Relaxed surfaces of Mg4V6N12Te (I-43m)

Miller indices refer to the conventional cell with roughly a = 8.9 Å. A slab's termination, or an adsorbate's site, needn't be the most stable one. Unless it was free, the lattice is the bulk crystal's, which may come from another functional.

A (211) slab (12 Mg, 36 N, 3 Te and 18 V atoms), relaxed in r2SCAN with the first 26 atoms held:
69
Lattice="7.7382 0 0 0 12.6364 0 0 0 25.2012" pbc="T T F"
N 3.256 3.442 10.626
N 3.256 9.194 10.626
N 3.521 6.318 10.928
Mg 1.642 2.296 11.287
Mg 1.642 10.341 11.287
N 6.101 1.7 11.631
Mg 6.801 6.318 11.616
N 6.101 10.936 11.631
V 3.869 4.739 11.701
V 3.869 7.898 11.701
N 5.639 4.618 11.958
N 5.639 8.018 11.958
Te 2.579 0 12.613
Mg 5.391 0 12.613
V 6.448 3.159 12.613
N 0.48 3.442 12.588
N 0.48 9.194 12.588
V 6.448 9.477 12.613
N 0.677 6.318 12.939
N 3.06 4.576 13.292
N 3.06 8.06 13.292
V 1.29 4.739 13.525
V 1.29 7.898 13.525
N 5.836 2.876 14.273
N 5.836 9.76 14.273
N 6.101 0 14.576
N 0.768 0 7.107
V 1.348 1.307 8.124
N 3.045 1.741 8.058
N 3.92 4.654 8.093
N 3.92 7.982 8.093
N 3.045 10.895 8.058
V 1.348 11.33 8.124
Mg 5.948 4.587 8.174
Mg 5.948 8.049 8.174
Mg 4.069 0 8.295
Te 0.134 6.318 8.827
V 3.855 3.179 8.941
Mg 3.109 6.318 8.902
V 3.855 9.458 8.941
N 5.646 2.815 8.996
N 5.646 9.822 8.996
N 5.8 0 9.313
N 0.519 1.74 9.634
N 0.519 10.897 9.634
V 6.475 1.557 9.898
V 6.475 11.08 9.898
Mg 4.17 3.874 14.869
Mg 4.17 8.763 14.869
N 2.815 2.234 15.297
N 0.989 4.628 15.279
N 0.989 8.008 15.279
N 2.815 10.402 15.297
Mg 1.379 0 15.455
V 6.233 1.593 15.459
V 6.233 11.044 15.459
Mg 7.671 6.318 15.672
N 0.201 1.693 15.968
N 0.201 10.943 15.968
V 1.396 2.996 16.084
Te 4.967 6.318 16.096
V 1.396 9.641 16.084
N 5.194 1.945 16.83
N 5.194 10.691 16.83
V 3.443 1.681 16.911
V 3.443 10.955 16.911
N 2.849 0 17.021
N 2.248 2.831 17.617
N 2.248 9.806 17.617

A (111) slab (16 Mg, 48 N, 4 Te and 24 V atoms), relaxed in r2SCAN with the first 32 atoms held:
92
Lattice="12.6364 0 0 6.3182 10.9434 0 0 0 24.8776" pbc="T T F"
V 3.159 0 10.669
V 9.477 0 10.669
V 1.58 2.736 10.669
V 11.057 2.736 10.669
V 4.739 8.208 10.669
V 7.898 8.208 10.669
Mg 10.341 5.97 11.021
Mg 14.932 5.97 11.021
Mg 12.636 9.947 11.021
Te 12.636 7.296 11.959
Mg 6.318 3.648 12.191
N 10.936 2.993 12.439
N 14.336 2.993 12.439
N 8.06 7.975 12.439
N 17.213 7.975 12.439
N 9.76 10.919 12.439
N 15.513 10.919 12.439
N 6.318 0.327 12.635
N 3.442 5.308 12.635
N 9.194 5.308 12.635
N 4.618 2.666 12.901
N 8.018 2.666 12.901
N 6.318 5.611 12.901
V 4.739 0.912 13.248
V 7.898 0.912 13.248
V 3.159 3.648 13.248
V 9.477 3.648 13.248
V 4.739 6.384 13.248
V 7.898 6.384 13.248
Mg 12.636 2.651 13.601
Mg 8.614 9.618 13.601
Mg 16.659 9.618 13.601
N 12.378 4.417 7.397
N 15.258 8.511 7.397
N 10.273 8.958 7.397
N 15.557 5.163 7.513
N 9.329 5.832 7.513
N 13.023 10.892 7.513
V 13.943 4.95 8.204
V 10.919 4.952 8.183
V 15.525 6.981 8.183
V 9.951 7.337 8.204
V 14.015 9.6 8.204
V 11.465 9.955 8.183
N 11.376 6.543 8.721
N 13.918 6.581 8.721
N 12.615 8.763 8.721
Mg 7.777 1.364 8.916
Mg 3.611 3.526 8.916
Mg 7.566 6.053 8.916
Te 6.318 3.648 9.36
Mg 0 0 9.915
N 10.728 4.248 9.872
N 14.502 4.25 9.861
N 9.065 7.203 9.861
N 16.23 7.167 9.872
N 14.341 10.435 9.861
N 10.951 10.472 9.872
N 2.908 1.72 10.053
N 9.693 1.658 10.053
N 6.354 7.565 10.053
N 12.633 1.965 10.275
N 8.022 9.964 10.275
N 17.254 9.958 10.275
Te 0 0 14.54
Mg 12.636 7.296 14.558
N 10.888 6.285 14.765
N 14.386 6.287 14.765
N 12.636 9.315 14.765
N 4.57 0.662 15.01
N 8.064 0.662 15.012
N 2.859 3.629 15.012
N 9.778 3.627 15.01
N 4.606 6.655 15.01
N 8.031 6.653 15.012
Mg 4.447 2.567 15.694
Mg 8.189 2.568 15.694
Mg 6.318 5.808 15.694
V 10.931 4.838 15.806
V 14.343 4.839 15.806
V 9.655 7.046 15.806
V 15.617 7.048 15.806
V 11.361 10.001 15.806
V 13.911 10.002 15.806
N 12.637 4.209 15.858
N 9.963 8.839 15.858
N 15.309 8.84 15.858
N 10.068 5.812 17.021
N 15.206 5.813 17.021
N 12.635 10.262 17.021
Mg 0 0 17.2
Te 6.318 3.648 17.322

A (310) slab (16 Mg, 48 N, 4 Te and 24 V atoms), relaxed in r2SCAN with the first 35 atoms held:
92
Lattice="8.9353 0 0 -4.4676 14.1279 0 0 0 25.8435" pbc="T T F"
Mg 2.844 1.799 10.878
N 3.636 6.919 10.885
N 7.704 0.019 11.119
Mg 1.623 6.423 11.132
N 0.832 2.047 11.373
V -2.234 12.715 11.518
V 2.234 12.715 11.518
N 5.299 9.256 11.664
Mg 6.091 4.879 11.904
N 3.236 11.284 11.918
V 0 0.706 12.225
N -0.832 4.384 12.152
V 4.468 7.77 12.225
Mg -1.623 9.503 12.159
N -1.232 11.536 12.424
N -3.236 13.621 12.697
Te 4.468 2.826 12.931
N 5.699 6.664 12.912
N 1.232 13.115 12.95
N 1.232 6.158 13.165
N 3.236 8.243 13.438
V 0 4.945 13.638
V 0 12.009 13.638
N 8.103 1.268 13.71
Mg 2.844 10.276 13.703
N -1.232 8.496 13.944
Mg 6.091 0.772 13.958
N 0.832 10.523 14.199
V -2.234 7.064 14.344
V 2.234 7.064 14.344
N 0.832 3.605 14.489
N -1.232 5.632 14.744
Mg -2.844 13.356 14.73
Mg 2.844 3.852 14.985
N -0.832 12.86 14.978
Te 3.96 13.969 7.165
N 5.714 2.907 7.604
N -3.115 10.228 7.579
N -1.331 5.181 7.656
N 4.205 0.139 7.936
V 4.59 9.265 7.941
V 4.505 1.93 8.312
N 3.212 5.496 8.346
Mg -3.464 12.103 8.341
N 5.225 7.657 8.444
V 6.734 4.123 8.555
Mg -1.824 6.895 8.565
V 2.101 4.244 8.656
N 2.956 2.766 8.946
N 3.642 10.075 9.273
Mg 7.364 1.109 9.381
V 4.442 6.318 9.374
V 0.138 13.814 9.544
N 7.909 3.08 9.55
Mg 1.703 10.482 9.661
N 5.266 1.295 9.844
N 5.801 5.26 9.8
Te -0.053 8.429 10.082
N 1.276 12.389 10.06
N 1.307 4.674 10.159
N -3.272 11.8 10.354
N -1.366 13.876 10.583
V 0.049 3.534 10.808
V 4.47 10.591 10.802
V 0.018 2.129 15.025
V 0.022 9.18 15.057
N 3.197 5.891 15.221
N 1.26 8.003 15.56
N 1.298 1.004 15.68
N 5.701 7.473 15.741
Te 4.38 11.357 15.803
N 5.84 0.316 16.047
Mg -2.743 9.373 16.032
Mg 7.001 4.392 16.127
N 7.816 2.589 16.302
V 4.43 6.351 16.497
N -0.841 9.757 16.535
V -0.05 13.444 16.471
N 2.989 2.933 16.963
N 5.268 4.761 17.028
V 2.064 1.412 17.192
V 6.75 1.412 17.262
Mg 2.595 12.811 17.29
Mg 2.091 8.178 17.415
N 0.684 12.128 17.436
N 3.176 0.189 17.485
N 3.674 7.057 17.771
V 4.401 3.565 17.937
V -0.006 10.543 17.937
N 7.7 0.399 18.133
N 5.476 2.349 18.276
N 1.197 9.61 18.468

A (110) slab (16 Mg, 48 N, 4 Te and 24 V atoms), relaxed in r2SCAN:
92
Lattice="7.7382 0 0 -2.5794 14.5912 0 0 0 27.1964" pbc="T T F"
Te -0.009 11.086 7.141
N 0.683 6.862 7.34
N 3.651 8.951 7.31
Mg -0.524 8.413 7.668
Mg 2.49 10.438 7.941
V 1.302 6.323 8.746
V 3.941 8.203 8.726
V 3.793 13.697 8.766
N -2.187 13.919 8.826
V 1.235 0.934 8.859
N 3.1 6.6 8.868
N 2.916 0.678 9.028
N 5.763 7.96 8.986
N 3.442 12.05 8.965
N 1.004 4.471 9.073
Mg -0.956 12.232 9.481
Mg 4.087 5.246 9.93
N 5.635 0.029 10.03
N 3.142 9.471 9.987
N 0.508 7.378 10.111
N 0.642 1.829 10.158
V -1.21 7.333 10.419
V 1.232 14.576 10.42
V 1.326 3.591 10.453
V 3.841 10.99 10.452
N 3.129 3.652 10.732
N 5.899 5.624 10.736
N 5.611 10.995 10.698
N 0.63 12.944 10.685
Mg 1.664 8.638 11.241
Mg 6.731 1.299 11.333
N 0.495 10.281 11.841
N 3.57 0.923 11.895
N 5.655 2.958 11.885
N 0.511 4.297 11.901
N 6.111 8.341 11.905
N 3.034 11.627 11.924
V 3.91 2.719 12.026
V 6.494 4.574 12.023
V -1.303 10.056 12.01
V 1.26 11.857 12.02
Te 7.734 -0.001 13.598
N 3.274 3.303 13.598
Mg 1.66 4.645 13.598
N 6.153 5.37 13.598
Te 2.622 7.319 13.598
Mg 5.455 7.329 13.598
N 5.835 10.641 13.598
Mg 4.224 11.937 13.598
N 0.879 12.61 13.598
Mg 0.237 14.585 13.598
V 3.91 2.719 15.17
V 6.494 4.574 15.173
V -1.303 10.056 15.186
V 1.26 11.857 15.177
N 3.57 0.923 15.301
N 5.655 2.958 15.311
N 0.511 4.297 15.295
N 6.111 8.341 15.292
N 3.034 11.627 15.272
N 0.495 10.281 15.355
Mg 6.731 1.299 15.864
Mg 1.664 8.638 15.956
N 3.129 3.652 16.464
N 5.899 5.624 16.461
N 5.611 10.995 16.498
N 0.63 12.944 16.511
V 1.326 3.591 16.744
V 3.841 10.99 16.744
V -1.21 7.333 16.778
V 1.232 14.576 16.776
N 0.642 1.829 17.039
N 0.508 7.378 17.086
N 5.635 0.029 17.167
N 3.142 9.471 17.209
Mg 4.087 5.246 17.266
Mg -0.956 12.232 17.716
N 1.004 4.471 18.123
N 2.916 0.678 18.169
N 5.763 7.96 18.211
N 3.442 12.05 18.232
V 1.235 0.934 18.337
N 3.1 6.6 18.329
V 3.793 13.697 18.43
N -2.187 13.919 18.371
V 1.302 6.323 18.45
V 3.941 8.203 18.47
Mg 2.49 10.438 19.255
Mg -0.524 8.413 19.529
N 0.683 6.862 19.856
N 3.651 8.951 19.886
Te -0.009 11.086 20.056
